Relaxed structures: I4/mmm WSi2(101) on Imma Zn2SnO4(100) [spinel (110)]

4 cells of WSi2(101) on 1 of Zn2SnO4(100), with [010] along [010]; the film is strained by +2.8% and −2.7% in the plane and +0.4% along its normal. The learned potential PET-MAD placed the film on the substrate, for up to three pairs of terminations. DFT then relaxed up to 6 Å on each side of the interface, with the rest of the substrate held and the rest of the film rigid, and the same atoms of each slab alone.

The slab of Imma Zn2SnO4(100) [spinel (110)] alone (64 O, 16 Sn and 32 Zn atoms), relaxed in r2SCAN+rVV10:
112
Lattice="6.236 0 0 0 8.6596 0 0 0 38.4" pbc="T T F"
O 6.038 6.796 6.793
O 0.669 1.798 6.986
Sn 0.138 8.655 7.426
Zn 0.736 5.498 7.582
O 4.754 8.602 8.585
Zn 1.648 1.905 8.668
O 1.516 4.312 8.71
O 1.656 8.512 8.688
O 4.718 4.628 8.777
Zn 4.628 6.718 8.877
O 3.034 2.311 10.02
Zn 4.685 1.179 10.087
O 0.119 2.265 10.14
Sn 3.134 4.346 10.073
Sn 6.201 4.283 10.191
O 6.176 6.345 10.223
O 3.19 6.373 10.223
Zn 1.556 7.447 10.25
O 1.583 4.298 11.522
O 4.642 4.304 11.565
Zn 1.571 2.182 11.654
Zn 4.68 6.451 11.701
O 1.563 0.047 11.787
O 4.673 8.648 11.757
Sn 0 0 13.155
Sn 3.118 0 13.155
O 0.106 2.038 13.155
O 3.013 2.038 13.155
Zn 4.677 3.108 13.155
Zn 1.559 5.552 13.155
O 3.224 6.622 13.155
O 6.13 6.622 13.155
O 1.559 0.006 14.554
O 4.677 8.654 14.554
Zn 1.559 2.165 14.651
O 1.559 4.324 14.748
O 4.677 4.335 14.748
Zn 4.677 6.495 14.651
Zn 4.677 1.222 16.147
O 0.106 2.292 16.147
O 3.013 2.292 16.147
Sn 0 4.33 16.147
Sn 3.118 4.33 16.147
O 3.224 6.368 16.147
O 6.13 6.368 16.147
Zn 1.559 7.438 16.147
O 1.559 4.324 17.546
O 4.677 4.335 17.546
Zn 1.559 2.165 17.643
Zn 4.677 6.495 17.643
O 1.559 0.006 17.74
O 4.677 8.654 17.74
Sn 0 0 19.139
Sn 3.118 0 19.139
O 0.106 2.038 19.139
O 3.013 2.038 19.139
Zn 4.677 3.108 19.139
Zn 1.559 5.552 19.139
O 3.224 6.622 19.139
O 6.13 6.622 19.139
O 1.559 0.006 20.538
O 4.677 8.654 20.538
Zn 1.559 2.165 20.635
Zn 4.677 6.495 20.635
O 1.559 4.324 20.732
O 4.677 4.335 20.732
Zn 4.677 1.222 22.131
O 0.106 2.292 22.131
O 3.013 2.292 22.131
Sn 0 4.33 22.131
Sn 3.118 4.33 22.131
O 3.224 6.368 22.131
O 6.13 6.368 22.131
Zn 1.559 7.438 22.131
O 1.559 4.324 23.53
O 4.677 4.335 23.53
Zn 1.559 2.165 23.627
Zn 4.677 6.495 23.627
O 1.559 0.006 23.724
O 4.677 8.654 23.724
Sn 0 0 25.123
Sn 3.118 0 25.123
O 0.106 2.038 25.123
O 3.013 2.038 25.123
Zn 4.677 3.108 25.123
Zn 1.559 5.552 25.123
O 3.224 6.622 25.123
O 6.13 6.622 25.123
O 1.556 0.051 26.487
O 4.68 8.646 26.523
Zn 1.551 2.184 26.625
Zn 4.674 6.437 26.562
O 4.707 4.297 26.72
O 1.536 4.289 26.759
O 3.175 6.341 28.048
O 6.168 6.368 28.032
Zn 1.564 7.451 28.016
O 2.999 2.268 28.148
Sn 3.152 4.282 28.102
Zn 4.657 1.159 28.206
Sn 6.223 4.344 28.199
O 0.069 2.312 28.27
Zn 4.739 6.727 29.358
O 4.646 4.646 29.501
Zn 1.45 1.892 29.607
O 1.599 4.332 29.565
O 1.444 8.498 29.585
O 4.555 8.579 29.721
Zn 2.327 5.539 30.704
Sn 2.933 8.643 30.88
O 2.417 1.79 31.293
O 3.154 6.823 31.609

The strained slab of I4/mmm WSi2(101) alone (32 Si and 16 W atoms), relaxed in r2SCAN+rVV10:
48
Lattice="6.236 0 0 0 8.6596 0 0 0 24" pbc="T T F"
Si 2.853 2.383 6.61
Si 5.971 2.383 6.61
Si 1.294 6.713 6.611
Si 4.412 6.713 6.611
W 1.294 4.194 7.601
W 4.412 4.194 7.601
W 2.853 8.524 7.601
W 5.971 8.524 7.601
Si 1.294 1.696 8.461
Si 4.412 1.696 8.461
Si 2.853 6.026 8.461
Si 5.971 6.026 8.461
Si 2.853 3.562 9.499
Si 5.971 3.562 9.499
Si 1.294 7.892 9.499
Si 4.412 7.892 9.499
W 2.853 1.095 10.521
W 5.971 1.095 10.521
W 1.294 5.425 10.521
W 4.412 5.425 10.521
Si 1.294 2.956 11.492
Si 4.412 2.956 11.492
Si 2.853 7.286 11.492
Si 5.971 7.286 11.492
Si 1.294 0.498 12.5
Si 4.412 0.498 12.5
Si 2.853 4.828 12.5
Si 5.971 4.828 12.5
W 2.852 2.344 13.465
W 5.97 2.344 13.465
W 1.293 6.674 13.465
W 4.411 6.674 13.465
Si 1.295 4.19 14.484
Si 4.413 4.19 14.484
Si 2.854 8.52 14.484
Si 5.972 8.52 14.484
Si 1.296 1.728 15.486
Si 4.414 1.728 15.486
Si 2.855 6.058 15.486
Si 5.973 6.058 15.486
W 2.855 3.571 16.379
W 5.973 3.571 16.379
W 1.296 7.901 16.379
W 4.414 7.901 16.379
Si 2.856 1.071 17.35
Si 5.974 1.071 17.35
Si 1.297 5.401 17.35
Si 4.415 5.401 17.35

The interface (64 O, 32 Si, 16 Sn, 16 W and 32 Zn atoms), relaxed in r2SCAN+rVV10:
160
Lattice="6.236 0 0 0 8.6596 0 0 0 50.4" pbc="T T F"
O 4.678 8.449 7.285
O 1.559 8.485 7.328
Zn 4.679 6.546 7.49
Sn 0.044 0.073 8.563
Sn 3.076 0.074 8.561
O 3.232 6.504 8.708
O 6.124 6.5 8.708
O 0.079 2.069 8.795
O 3.04 2.07 8.794
Zn 1.561 5.753 9.076
Zn 4.679 2.835 9.154
O 4.678 8.624 10.039
Zn 1.561 2.143 10.149
O 1.56 8.603 10.082
Zn 4.676 6.604 10.311
O 1.56 4.321 10.366
O 4.676 4.372 10.366
Zn 4.676 1.171 11.678
O 0.1 2.283 11.741
O 3.015 2.283 11.741
O 3.209 6.367 11.742
O 6.143 6.367 11.741
Zn 1.559 7.493 11.713
Sn 3.12 4.318 11.759
Sn 6.234 4.318 11.758
O 1.559 4.324 13.141
O 4.677 4.335 13.141
Zn 1.559 2.165 13.238
Zn 4.677 6.495 13.238
O 1.559 0.006 13.335
O 4.677 8.654 13.335
Sn 0 0 14.734
Sn 3.118 0 14.734
O 0.106 2.038 14.734
O 3.013 2.038 14.734
Zn 4.677 3.108 14.734
Zn 1.559 5.552 14.734
O 3.224 6.622 14.734
O 6.13 6.622 14.734
O 1.559 0.006 16.133
O 4.677 8.654 16.133
Zn 1.559 2.165 16.23
Zn 4.677 6.495 16.23
O 1.559 4.324 16.327
O 4.677 4.335 16.327
Zn 4.677 1.222 17.726
O 0.106 2.292 17.726
O 3.013 2.292 17.726
Sn 0 4.33 17.726
Sn 3.118 4.33 17.726
O 3.224 6.368 17.726
O 6.13 6.368 17.726
Zn 1.559 7.438 17.726
O 1.559 4.324 19.125
O 4.677 4.335 19.125
Zn 1.559 2.165 19.222
Zn 4.677 6.495 19.222
O 1.559 0.006 19.319
O 4.677 8.654 19.319
Sn 0 0 20.718
Sn 3.118 0 20.718
O 0.106 2.038 20.718
O 3.013 2.038 20.718
Zn 4.677 3.108 20.718
Zn 1.559 5.552 20.718
O 3.224 6.622 20.718
O 6.13 6.622 20.718
O 1.559 0.006 22.118
O 4.677 8.654 22.118
Zn 1.559 2.165 22.215
Zn 4.677 6.495 22.215
O 1.559 4.324 22.311
O 4.677 4.335 22.311
Zn 4.677 1.222 23.711
O 0.106 2.292 23.711
O 3.013 2.292 23.711
Sn 0 4.33 23.711
Sn 3.118 4.33 23.711
O 3.224 6.368 23.711
O 6.13 6.368 23.711
Zn 1.559 7.438 23.711
O 1.559 4.324 25.11
O 4.677 4.335 25.11
Zn 1.559 2.165 25.207
Zn 4.677 6.495 25.207
O 1.559 0.006 25.304
O 4.677 8.654 25.304
Zn 4.677 3.092 26.643
O 0.097 2.025 26.693
O 3.021 2.025 26.693
Zn 1.559 5.592 26.696
O 3.24 6.63 26.695
O 6.114 6.63 26.695
Sn 0.007 8.647 26.697
Sn 3.111 8.647 26.697
O 1.559 0.034 28.115
O 4.677 0.044 28.113
Zn 1.559 2.175 28.154
O 1.559 4.266 28.228
O 4.677 4.236 28.293
Zn 4.677 6.614 28.33
Zn 4.677 1.45 29.467
Sn 0.013 4.381 29.607
Sn 3.105 4.381 29.607
O 3.142 6.35 29.553
O 6.212 6.35 29.553
O 0.142 2.315 29.716
O 2.975 2.315 29.716
Zn 1.559 7.442 29.827
Zn 1.559 1.345 31.047
O 4.677 4.434 31.072
O 1.559 4.488 31.071
Si 0.055 8.006 32.282
Si 3.062 8.006 32.281
Si 4.676 3.463 32.444
Si 1.559 3.58 32.499
W 4.676 6.223 33.293
W 0.024 1.82 33.364
W 3.093 1.819 33.364
W 1.559 6.196 33.362
Si 4.677 0.004 34.203
Si 3.138 4.369 34.214
Si 6.215 4.369 34.214
Si 1.559 8.632 34.238
Si 3.123 6.825 35.235
Si 6.23 6.825 35.235
Si 1.559 2.495 35.264
Si 4.676 2.485 35.268
W 4.677 4.978 36.248
W 3.12 0.635 36.255
W 6.234 0.635 36.255
W 1.559 4.971 36.254
Si 0 3.112 37.247
Si 3.117 3.112 37.247
Si 1.559 7.434 37.244
Si 4.676 7.435 37.245
Si 1.559 1.229 38.243
Si 4.676 1.229 38.243
Si 0 5.559 38.243
Si 3.118 5.559 38.243
W 1.558 3.712 39.208
W 4.676 3.712 39.208
W 3.117 8.042 39.208
W 6.235 8.042 39.208
Si 0.001 1.867 40.226
Si 3.119 1.867 40.226
Si 1.56 6.197 40.226
Si 4.678 6.197 40.226
Si 0.002 4.329 41.229
Si 3.119 4.329 41.229
Si 1.56 8.658 41.229
Si 4.678 8.658 41.229
W 1.561 2.486 42.121
W 4.679 2.486 42.121
W 0.002 6.815 42.121
W 3.12 6.815 42.121
Si 0.003 0.656 43.093
Si 3.121 0.656 43.093
Si 1.562 4.986 43.093
Si 4.68 4.986 43.093

The slab of Imma Zn2SnO4(100) [spinel (110)] alone (64 O, 16 Sn and 32 Zn atoms), relaxed in r2SCAN+rVV10:
112
Lattice="6.236 0 0 0 8.6596 0 0 0 38.4" pbc="T T F"
O 4.678 8.449 7.263
O 1.559 8.485 7.306
Zn 4.679 6.546 7.468
Sn 0.044 0.073 8.541
Sn 3.076 0.074 8.539
O 3.232 6.504 8.686
O 6.124 6.5 8.686
O 0.079 2.069 8.773
O 3.04 2.07 8.772
Zn 4.679 2.835 9.133
Zn 1.561 5.753 9.054
O 4.678 8.624 10.017
Zn 1.561 2.143 10.127
O 1.56 8.603 10.06
O 1.56 4.321 10.344
O 4.676 4.372 10.344
Zn 4.676 6.604 10.29
Zn 4.676 1.171 11.656
O 0.1 2.283 11.719
O 3.015 2.283 11.719
Sn 3.12 4.318 11.737
Sn 6.234 4.318 11.736
O 3.209 6.367 11.721
O 6.143 6.367 11.72
Zn 1.559 7.493 11.691
O 1.559 4.324 13.119
O 4.677 4.335 13.119
Zn 1.559 2.165 13.216
Zn 4.677 6.495 13.216
O 1.559 0.006 13.313
O 4.677 8.654 13.313
Sn 0 0 14.712
Sn 3.118 0 14.712
O 0.106 2.038 14.712
O 3.013 2.038 14.712
Zn 4.677 3.108 14.712
Zn 1.559 5.552 14.712
O 3.224 6.622 14.712
O 6.13 6.622 14.712
O 1.559 0.006 16.111
O 4.677 8.654 16.111
Zn 1.559 2.165 16.208
Zn 4.677 6.495 16.208
O 1.559 4.324 16.305
O 4.677 4.335 16.305
Zn 4.677 1.222 17.704
O 0.106 2.292 17.704
O 3.013 2.292 17.704
Sn 0 4.33 17.704
Sn 3.118 4.33 17.704
O 3.224 6.368 17.704
O 6.13 6.368 17.704
Zn 1.559 7.438 17.704
O 1.559 4.324 19.104
O 4.677 4.335 19.104
Zn 1.559 2.165 19.201
Zn 4.677 6.495 19.201
O 1.559 0.006 19.297
O 4.677 8.654 19.297
Sn 0 0 20.697
Sn 3.118 0 20.697
O 0.106 2.038 20.697
O 3.013 2.038 20.697
Zn 4.677 3.108 20.697
Zn 1.559 5.552 20.697
O 3.224 6.622 20.697
O 6.13 6.622 20.697
O 1.559 0.006 22.096
O 4.677 8.654 22.096
Zn 1.559 2.165 22.193
Zn 4.677 6.495 22.193
O 1.559 4.324 22.29
O 4.677 4.335 22.29
Zn 4.677 1.222 23.689
O 0.106 2.292 23.689
O 3.013 2.292 23.689
Sn 0 4.33 23.689
Sn 3.118 4.33 23.689
O 3.224 6.368 23.689
O 6.13 6.368 23.689
Zn 1.559 7.438 23.689
O 1.559 4.324 25.088
O 4.677 4.335 25.088
Zn 1.559 2.165 25.185
Zn 4.677 6.495 25.185
O 1.559 0.006 25.282
O 4.677 8.654 25.282
O 0.09 2.036 26.682
O 3.028 2.036 26.682
Zn 4.677 3.167 26.706
Zn 1.559 5.492 26.739
O 3.215 6.618 26.686
O 6.138 6.618 26.686
Sn 0.001 8.651 26.66
Sn 3.117 8.651 26.66
O 1.559 0.044 28.048
Zn 1.559 2.277 28.113
O 4.677 8.653 28.052
O 4.676 4.265 28.343
Zn 4.677 6.479 28.279
O 1.559 4.297 28.377
Zn 1.559 7.154 29.225
Zn 4.676 1.445 29.326
O 3.192 6.388 29.631
O 6.161 6.388 29.631
O 0.117 2.181 29.715
O 3 2.181 29.715
Sn 3.158 4.395 29.859
Sn 6.195 4.395 29.859
Zn 1.558 2.198 30.954
O 1.559 4.121 31.137
O 4.677 4.153 31.097
